Relaxed crystal structures

AuGeN (R-3m), relaxed in r2SCAN:
{"group": "R-3m", "cell": {"a": 3.067, "c": 32.218}, "sites": [["Au", "3a", 0, 0, 0], ["Au", "3b", 0, 0, 0.5], ["Ge", "6c", 0, 0, 0.0758], ["N", "6c", 0, 0, 0.4347]]}

AuGeN (R3m), relaxed in r2SCAN:
{"group": "R3m", "cell": {"a": 3.066, "c": 16.086}, "sites": [["Au", "3a", 0, 0, 0], ["Ge", "3a", 0, 0, 0.1482], ["N", "3a", 0, 0, 0.8641]]}

AuGeN (Pca21), relaxed in r2SCAN:
{"group": "Pca2_1", "cell": {"a": 5.443, "b": 6.863, "c": 5.044}, "sites": [["Au", "4a", 0.6079, 0.5641, 0.15], ["Ge", "4a", 0.4237, 0.8771, 0.2526], ["N", "4a", 0.3825, 0.9268, 0.6099]]}

AuGeN (P21/m), relaxed in r2SCAN:
{"group": "P2_1/m", "cell": {"a": 8.001, "b": 3.07, "c": 47.697, "beta": 87.97}, "sites": [["Ge", "2e", 0.5296, 0.25, 0.0387], ["Ge", "2e", 0.9198, 0.25, 0.0484], ["Ge", "2e", 0.2141, 0.75, 0.0134], ["Ge", "2e", -0.0014, 0.25, 0.1844], ["Ge", "2e", 0.256, 0.25, 0.1335], ["Ge", "2e", 0.3889, 0.25, 0.1959], ["Ge", "2e", 0.9396, 0.75, 0.108], ["Ge", "2e", 0.6817, 0.75, 0.1599], ["Ge", "2e", 0.549, 0.75, 0.0982], ["Ge", "2e", -0.0309, 0.75, 0.2449], ["Ge", "2e", 0.42, 0.75, 0.2563], ["N", "2e", 0.1062, 0.25, 0.0246], ["N", "2e", 0.7452, 0.25, 0.0247], ["N", "2e", 0.92, 0.75, 0.0695], ["N", "2e", 0.4224, 0.75, 0.0286], ["N", "2e", 0.5474, 0.25, 0.0772], ["N", "2e", 0.0481, 0.25, 0.1179], ["N", "2e", 0.5759, 0.25, 0.1719], ["N", "2e", 0.2161, 0.25, 0.1716], ["N", "2e", 0.3889, 0.75, 0.2173], ["N", "2e", 0.8938, 0.75, 0.1736], ["N", "2e", 0.364, 0.75, 0.1223], ["N", "2e", 0.7232, 0.75, 0.1219], ["N", "2e", -0.0003, 0.25, 0.223], ["Au", "2e", 0.7051, 0.75, 0.275], ["Au", "2e", 0.2024, 0.25, 0.2812], ["Ge", "2e", 0.9011, 0.25, 0.3106], ["Au", "2e", 0.1567, 0.75, 0.3326], ["Au", "2e", 0.6631, 0.75, 0.3344], ["Au", "2e", 0.4049, 0.25, 0.3578], ["Au", "2e", 0.9103, 0.25, 0.3675], ["Au", "2e", 0.1686, 0.75, 0.394], ["Au", "2e", 0.635, 0.75, 0.3944], ["Ge", "2e", 0.3934, 0.25, 0.4244], ["Au", "2e", 0.8914, 0.25, 0.4257], ["Au", "2e", 0.1347, 0.75, 0.4541], ["Au", "2e", 0.635, 0.75, 0.4547], ["Au", "2e", 0.3796, 0.25, 0.4839], ["Au", "2e", 0.8763, 0.25, 0.4858]]}

AuGeN (P63cm), relaxed in r2SCAN:
{"group": "P6_3cm", "cell": {"a": 8.073, "c": 5.348}, "sites": [["Au", "6c", 0.4796, 0, 0], ["Ge", "6c", 0.2321, 0, 0.4369], ["N", "6c", 0.208, 0, 0.0688]]}

AuGeN (P63mc), relaxed in r2SCAN:
{"group": "P6_3mc", "cell": {"a": 3.065, "c": 10.726}, "sites": [["Au", "2b", "1/3", "2/3", 0], ["Ge", "2b", "1/3", "2/3", 0.2224], ["N", "2b", "1/3", "2/3", 0.7962]]}

AuGeN (P21/m), relaxed in r2SCAN:
{"group": "P2_1/m", "cell": {"a": 7.85, "b": 3.037, "c": 19.79, "beta": 96.47}, "sites": [["Ge", "2e", 0.5604, 0.25, 0.0926], ["Ge", "2e", 0.9672, 0.25, 0.1218], ["Ge", "2e", 0.2196, 0.75, 0.0293], ["Ge", "2e", 0.5796, 0.75, 0.2397], ["Ge", "2e", 0.0509, 0.75, 0.2689], ["N", "2e", 0.1245, 0.25, 0.0593], ["N", "2e", 0.771, 0.25, 0.0628], ["N", "2e", 0.9906, 0.75, 0.1741], ["N", "2e", 0.4449, 0.75, 0.0656], ["N", "2e", 0.5959, 0.25, 0.1864], ["Au", "2e", 0.3563, 0.75, 0.3177], ["Au", "2e", 0.8508, 0.25, 0.3308], ["Au", "2e", 0.5719, 0.25, 0.4163], ["Au", "2e", 0.8857, 0.75, 0.454], ["Au", "2e", 0.2681, 0.75, 0.4466]]}

AuGeN (P21/m), relaxed in r2SCAN:
{"group": "P2_1/m", "cell": {"a": 7.957, "b": 3.052, "c": 48.669, "beta": 87.72}, "sites": [["Ge", "2e", 0.5275, 0.25, 0.0382], ["Ge", "2e", 0.919, 0.25, 0.0477], ["Ge", "2e", 0.2131, 0.75, 0.0128], ["Ge", "2e", 0.9931, 0.25, 0.1817], ["Ge", "2e", 0.2531, 0.25, 0.1318], ["Ge", "2e", 0.3842, 0.25, 0.1929], ["Ge", "2e", 0.9378, 0.75, 0.1062], ["Ge", "2e", 0.6771, 0.75, 0.1571], ["Ge", "2e", 0.5459, 0.75, 0.0966], ["Ge", "2e", 0.9528, 0.75, 0.241], ["Ge", "2e", 0.413, 0.75, 0.2522], ["N", "2e", 0.1044, 0.25, 0.0239], ["N", "2e", 0.7444, 0.25, 0.0245], ["N", "2e", 0.9194, 0.75, 0.0685], ["N", "2e", 0.4206, 0.75, 0.0281], ["N", "2e", 0.544, 0.25, 0.0759], ["N", "2e", 0.0462, 0.25, 0.1161], ["N", "2e", 0.5706, 0.25, 0.169], ["N", "2e", 0.2115, 0.25, 0.1691], ["N", "2e", 0.384, 0.75, 0.214], ["N", "2e", 0.8885, 0.75, 0.1709], ["N", "2e", 0.3621, 0.75, 0.1208], ["N", "2e", 0.7202, 0.75, 0.1199], ["N", "2e", 0.9916, 0.25, 0.2196], ["Au", "2e", 0.6977, 0.75, 0.2715], ["Au", "2e", 0.193, 0.25, 0.2773], ["Au", "2e", 0.8779, 0.25, 0.3113], ["Au", "2e", 0.1744, 0.75, 0.3267], ["Au", "2e", 0.5723, 0.75, 0.3247], ["Au", "2e", 0.6752, 0.75, 0.3795], ["Au", "2e", 0.3781, 0.25, 0.363], ["Au", "2e", 0.976, 0.25, 0.366], ["Au", "2e", 0.1736, 0.75, 0.4037], ["Au", "2e", 0.4571, 0.25, 0.4214], ["Au", "2e", 0.8697, 0.25, 0.4208], ["Ge", "2e", 0.6568, 0.75, 0.4504], ["Ge", "2e", 0.2059, 0.75, 0.4578], ["Au", "2e", 0.9458, 0.25, 0.4765], ["Au", "2e", 0.3475, 0.25, 0.4964]]}

AuGeN (C2/m), relaxed in r2SCAN:
{"group": "C2/m", "cell": {"a": 59.023, "b": 3.08, "c": 8.007, "beta": 90.64}, "sites": [["Au", "4i", 0.0009, 0, 0.2658], ["Au", "4i", 0.0473, 0, 0.7722], ["Au", "4i", 0.0488, 0, 0.242], ["Au", "4i", 0.3803, 0, 0.7844], ["Au", "4i", 0.4206, 0, 0.4075], ["Au", "4i", 0.4237, 0, 0.9916], ["Au", "4i", 0.4726, 0, 0.4955], ["Au", "4i", 0.4766, 0, 0.9954], ["Ge", "4i", 0.0888, 0, 0.3399], ["Ge", "4i", 0.1519, 0, 0.1734], ["Ge", "4i", 0.1585, 0, 0.7785], ["Ge", "4i", 0.2014, 0, 0.0275], ["Ge", "4i", 0.2704, 0, 0.6829], ["Ge", "4i", 0.2776, 0, 0.2894], ["Ge", "4i", 0.3198, 0, 0.5373], ["Ge", "4i", 0.3904, 0, 0.1795], ["N", "4i", 0.1275, 0, 0.8064], ["N", "4i", 0.1706, 0, 0.9911], ["N", "4i", 0.172, 0, 0.3532], ["N", "4i", 0.2141, 0, 0.8183], ["N", "4i", 0.2466, 0, 0.3129], ["N", "4i", 0.2891, 0, 0.5022], ["N", "4i", 0.2896, 0, 0.8662], ["N", "4i", 0.3332, 0, 0.3303]]}

AuGeN (P21/m), relaxed in r2SCAN:
{"group": "P2_1/m", "cell": {"a": 8.066, "b": 3.077, "c": 43.703, "beta": 90.24}, "sites": [["Au", "2e", 0.106, 0.25, 0.021], ["Au", "2e", 0.6351, 0.25, 0.0069], ["Au", "2e", 0.8416, 0.75, 0.0457], ["Au", "2e", 0.3258, 0.75, 0.0607], ["Au", "2e", 0.0513, 0.25, 0.0861], ["Ge", "2e", 0.5823, 0.25, 0.0702], ["Au", "2e", 0.5321, 0.25, 0.1415], ["Au", "2e", -0.0262, 0.25, 0.1508], ["Au", "2e", -0.0237, 0.75, 0.2442], ["Au", "2e", 0.3606, 0.75, 0.1883], ["Au", "2e", 0.7487, 0.75, 0.1867], ["Au", "2e", 0.2522, 0.75, 0.1267], ["Au", "2e", 0.7675, 0.75, 0.1103], ["Ge", "2e", 0.1055, 0.25, 0.2024], ["Ge", "2e", 0.9255, 0.25, 0.288], ["Ge", "2e", 0.5325, 0.25, 0.298], ["Ge", "2e", 0.7783, 0.25, 0.3554], ["Ge", "2e", 0.0676, 0.75, 0.393], ["Ge", "2e", 0.4588, 0.75, 0.383], ["Ge", "2e", 0.2141, 0.75, 0.3261], ["Ge", "2e", 0.5645, 0.75, 0.2317], ["Ge", "2e", 0.4283, 0.25, 0.4477], ["Ge", "2e", 0.038, 0.25, 0.4578], ["Ge", "2e", 0.7183, 0.75, 0.485], ["N", "2e", 0.5585, 0.25, 0.256], ["N", "2e", 0.7443, 0.25, 0.3137], ["N", "2e", 0.1058, 0.25, 0.3147], ["N", "2e", 0.568, 0.25, 0.372], ["N", "2e", 0.0638, 0.25, 0.4159], ["N", "2e", 0.2474, 0.75, 0.3675], ["N", "2e", 0.884, 0.75, 0.3675], ["N", "2e", 0.4232, 0.75, 0.309], ["N", "2e", 0.4321, 0.75, 0.4248], ["N", "2e", 0.2493, 0.25, 0.4734], ["N", "2e", 0.6121, 0.25, 0.473], ["N", "2e", 0.9287, 0.75, 0.4687]]}
